Relaxed surfaces of TaWAs2 (P-6m2)

Miller indices refer to the conventional cell with roughly a = 3.4 Å, c = 6.8 Å. A slab's termination, or an adsorbate's site, needn't be the most stable one. Unless it was free, the lattice is the bulk crystal's, which may come from another functional.

A (20-21) slab (32 As, 16 Ta and 16 W atoms), relaxed in r2SCAN+rVV10 with the first 24 atoms held:
64
Lattice="6.7181 0 0 1.6795 13.8895 0 0 0 26.1516" pbc="T T F"
Ta 1.68 6.031 11.006
Ta 5.039 6.031 11.006
As 3.359 4.131 11.59
As 6.718 4.131 11.59
W 1.68 9.351 11.717
W 5.039 9.351 11.717
As 3.359 7.524 12.317
As 6.718 7.524 12.317
Ta 1.68 12.671 12.428
Ta 5.039 12.671 12.428
As 3.359 10.771 13.013
As 6.718 10.771 13.013
W 3.359 2.102 13.139
W 6.718 2.102 13.139
As 1.68 0.275 13.739
As 5.039 0.275 13.739
Ta 3.359 5.422 13.85
Ta 6.718 5.422 13.85
As 1.68 3.522 14.435
As 5.039 3.522 14.435
W 3.359 8.742 14.561
W 6.718 8.742 14.561
As 1.68 6.915 15.162
As 5.039 6.915 15.162
As 1.9 4.966 6.727
As 5.134 8.058 7.375
As 1.777 1.123 7.908
As 5.146 1.468 7.999
W 3.179 3.208 8.024
W 7.093 3.216 7.983
Ta 7.025 6.259 8.258
Ta 3.376 6.416 8.451
As 5.143 4.615 8.782
As 1.794 8.172 9.322
W 3.919 9.397 9.279
W 6.076 8.136 9.79
Ta 3.393 13.268 9.78
Ta 6.825 13.318 9.755
As 5.183 11.445 9.928
W 1.734 2.733 10.031
As 1.737 11.338 10.061
W 5.081 2.652 10.319
As 3.39 0.87 10.928
As 6.799 0.903 10.942
Ta 3.356 12.114 15.302
Ta 6.717 12.114 15.33
As 1.679 10.163 15.761
As 5.037 10.165 15.756
W 1.681 1.515 15.962
W 5.042 1.528 15.959
Ta 1.685 4.824 16.667
Ta 5.039 4.824 16.661
As 1.684 13.659 16.891
As 5.035 13.663 16.887
W 1.69 8.148 17.342
W 5.03 8.155 17.344
As 3.363 2.866 17.411
As 6.72 2.865 17.41
Ta 1.592 11.333 17.905
Ta 5.124 11.336 17.9
As 3.363 6.353 18.134
As 6.72 6.351 18.123
As 3.358 9.643 18.74
As 6.716 9.522 18.771

A (10-12) slab (28 As, 14 Ta and 14 W atoms), relaxed in r2SCAN+rVV10 with the first 24 atoms held:
56
Lattice="6.7181 0 0 0 8.9422 0 0 0 28.547" pbc="T T F"
As 0 3.951 11.917
As 3.359 3.951 11.917
As 1.68 8.365 11.868
As 5.039 8.365 11.868
Ta 0 1.372 12.261
Ta 3.359 1.372 12.261
W 1.68 5.843 12.261
W 5.039 5.843 12.261
As 1.68 2.058 14.126
As 5.039 2.058 14.126
As 0 6.473 14.077
As 3.359 6.473 14.077
W 0 3.95 14.47
W 3.359 3.95 14.47
Ta 1.68 8.421 14.47
Ta 5.039 8.421 14.47
As 0 0.166 16.335
As 3.359 0.166 16.335
As 1.68 4.58 16.286
As 5.039 4.58 16.286
W 1.68 2.057 16.679
W 5.039 2.057 16.679
Ta 0 6.528 16.679
Ta 3.359 6.528 16.679
As 1.679 3.025 7.336
As 5.038 3.025 7.337
As 0 7.595 7.376
As 3.359 7.595 7.377
Ta 0.001 4.909 7.995
Ta 3.359 4.909 7.993
W 1.679 0.459 8.06
W 5.038 0.459 8.06
As 0 1.322 9.674
As 3.358 1.321 9.674
As 1.68 5.857 9.684
As 5.038 5.854 9.684
Ta 1.68 3.275 10.007
Ta 5.038 3.272 10.008
W 3.363 7.752 9.986
W 6.715 7.753 9.986
As 3.37 2.675 18.467
As 6.702 2.714 18.454
As 1.656 7.21 18.471
As 5.061 7.29 18.469
W 0.068 0.216 18.938
W 3.279 0.125 19.046
Ta 1.704 4.631 19.019
Ta 5.005 4.718 18.968
W 2.107 7.198 20.822
W 4.649 7.248 20.831
Ta 3.106 2.665 20.921
Ta 0.314 2.84 20.904
As 5.061 0.807 20.967
As 0.021 5.439 21.026
As 1.574 0.617 21.139
As 3.428 5.08 21.217

A (10-11) slab (24 As, 12 Ta and 12 W atoms), relaxed in r2SCAN+rVV10 with the first 20 atoms held:
48
Lattice="6.7181 0 0 1.6795 7.3876 0 0 0 29.8444" pbc="T T F"
As 3.359 0.068 11.698
As 6.718 0.068 11.698
Ta 1.68 5.097 12.798
Ta 5.039 5.097 12.798
As 3.359 3.12 13.006
As 6.718 3.12 13.006
W 3.359 0.83 14.135
W 6.718 0.83 14.135
As 3.359 6.31 14.372
As 6.718 6.31 14.372
Ta 3.359 3.951 15.472
Ta 6.718 3.951 15.472
As 1.68 1.975 15.68
As 5.039 1.975 15.68
W 3.359 7.072 16.809
W 6.718 7.072 16.809
As 1.68 5.164 17.046
As 5.039 5.164 17.046
Ta 1.68 2.806 18.146
Ta 5.039 2.806 18.146
As 3.36 5.029 7.49
As 6.718 5.028 7.49
Ta 1.679 6.947 7.882
Ta 5.039 6.949 7.884
As 1.679 1.238 8.884
As 5.039 1.238 8.885
W 3.359 3.046 9.016
W 6.718 3.046 9.015
Ta 3.359 6.227 10.003
Ta 6.718 6.226 10.004
As 1.68 4.236 10.385
As 5.038 4.236 10.385
W 1.68 1.95 11.448
W 5.037 1.951 11.45
As 3.357 0.806 18.403
As 6.721 0.818 18.389
W 1.685 5.963 19.487
As 3.354 4.015 19.638
As 6.726 4.017 19.64
W 5.036 5.939 19.569
Ta 3.347 1.727 20.862
Ta 6.739 1.724 20.877
As 3.341 7.063 21.286
As 6.748 7.063 21.261
W 3.77 4.694 21.906
W 6.298 4.702 21.903
As 1.674 3.138 22.452
As 5.037 2.586 22.713

A (20-23) slab (36 As, 18 Ta and 18 W atoms), relaxed in r2SCAN+rVV10 with the first 28 atoms held:
72
Lattice="6.7181 0 0 1.6795 16.1436 0 0 0 25.4232" pbc="T T F"
W 1.68 15.855 10.631
W 5.039 15.855 10.631
As 1.68 9.442 11.121
As 5.039 9.442 11.121
Ta 3.359 11.426 11.243
Ta 6.718 11.426 11.243
As 3.359 5.076 11.773
As 6.718 5.076 11.773
W 1.68 6.997 11.855
W 5.039 6.997 11.855
As 1.68 0.584 12.345
As 5.039 0.584 12.345
Ta 3.359 2.568 12.467
Ta 6.718 2.568 12.467
As 1.68 12.361 12.997
As 5.039 12.361 12.997
W 3.359 14.282 13.079
W 6.718 14.282 13.079
As 3.359 7.87 13.568
As 6.718 7.87 13.568
Ta 1.68 9.853 13.69
Ta 5.039 9.853 13.69
As 1.68 3.503 14.22
As 5.039 3.503 14.22
W 3.359 5.424 14.302
W 6.718 5.424 14.302
As 1.68 15.155 14.792
As 5.039 15.155 14.792
As 1.679 3.288 7.28
As 5.038 3.29 7.274
Ta 3.358 5.155 7.938
Ta 6.718 5.155 7.937
As 1.679 15.307 8.037
As 5.039 15.304 8.035
W 1.682 1.019 8.475
W 5.035 1.023 8.47
As 3.359 10.861 8.556
As 6.719 10.862 8.555
Ta 1.68 12.781 9.01
Ta 5.039 12.781 9.008
As 1.679 6.716 9.187
As 5.038 6.716 9.184
W 3.358 8.518 9.568
W 6.719 8.518 9.567
As 3.361 2.116 9.932
As 6.716 2.114 9.927
Ta 1.677 4.132 9.913
Ta 5.041 4.136 9.913
As 3.361 13.93 10.556
As 6.717 13.932 10.551
Ta 1.647 1.046 15.001
Ta 5.058 1.005 15.075
As 3.362 10.844 15.365
As 6.708 10.819 15.361
W 1.641 12.724 15.629
W 5.049 12.761 15.567
As 1.692 6.264 16.198
As 5.041 6.268 16.217
Ta 3.393 8.344 16.171
Ta 6.727 8.349 16.157
W 1.254 3.828 16.535
W 5.434 3.832 16.54
As 3.357 2.079 16.964
As 6.735 1.757 17.217
Ta 8.113 15.459 17.228
Ta 5.355 15.647 17.19
As 3.364 13.611 17.514
As 6.622 13.411 17.636
W 7.157 11.023 17.711
W 2.956 11.12 17.708
As 5.024 9.448 17.974
As 1.721 8.85 18.157

A (11-20) slab (28 As, 14 Ta and 14 W atoms), relaxed in r2SCAN+rVV10 with the first 32 atoms held:
56
Lattice="6.7907 0 0 0 11.636 0 0 0 26.6566" pbc="T T F"
Ta 0 0 10.809
W 3.395 0 10.809
As 1.735 3.879 10.809
As 5.056 3.879 10.809
Ta 0 5.818 10.809
W 3.395 5.818 10.809
As 1.735 9.697 10.809
As 5.056 9.697 10.809
As 1.735 0.97 12.489
As 5.056 0.97 12.489
Ta 0 2.909 12.489
W 3.395 2.909 12.489
As 1.735 6.788 12.489
As 5.056 6.788 12.489
Ta 0 8.727 12.489
W 3.395 8.727 12.489
Ta 0 0 14.168
W 3.395 0 14.168
As 1.735 3.879 14.168
As 5.056 3.879 14.168
Ta 0 5.818 14.168
W 3.395 5.818 14.168
As 1.735 9.697 14.168
As 5.056 9.697 14.168
As 1.735 0.97 15.848
As 5.056 0.97 15.848
Ta 0 2.909 15.848
W 3.395 2.909 15.848
As 1.735 6.788 15.848
As 5.056 6.788 15.848
Ta 0 8.727 15.848
W 3.395 8.727 15.848
As 1.772 1.902 7.514
As 5.019 1.902 7.514
As 1.782 9.727 7.528
As 5.009 9.727 7.528
Ta 0 11.61 8.169
W 3.395 11.629 8.284
As 1.775 6.629 8.968
As 5.015 6.629 8.968
Ta 0 8.631 9.23
W 3.395 8.641 9.241
Ta 0 2.474 9.323
W 3.395 2.273 9.515
W 3.395 11.005 17.144
Ta 0 11.216 17.344
Ta 0 5.727 17.433
W 3.395 5.733 17.417
As 1.776 3.721 17.692
As 5.015 3.721 17.692
W 3.395 8.731 18.375
Ta 0 8.714 18.475
As 1.782 6.827 19.129
As 5.009 6.827 19.129
As 1.772 10.64 19.146
As 5.019 10.64 19.146
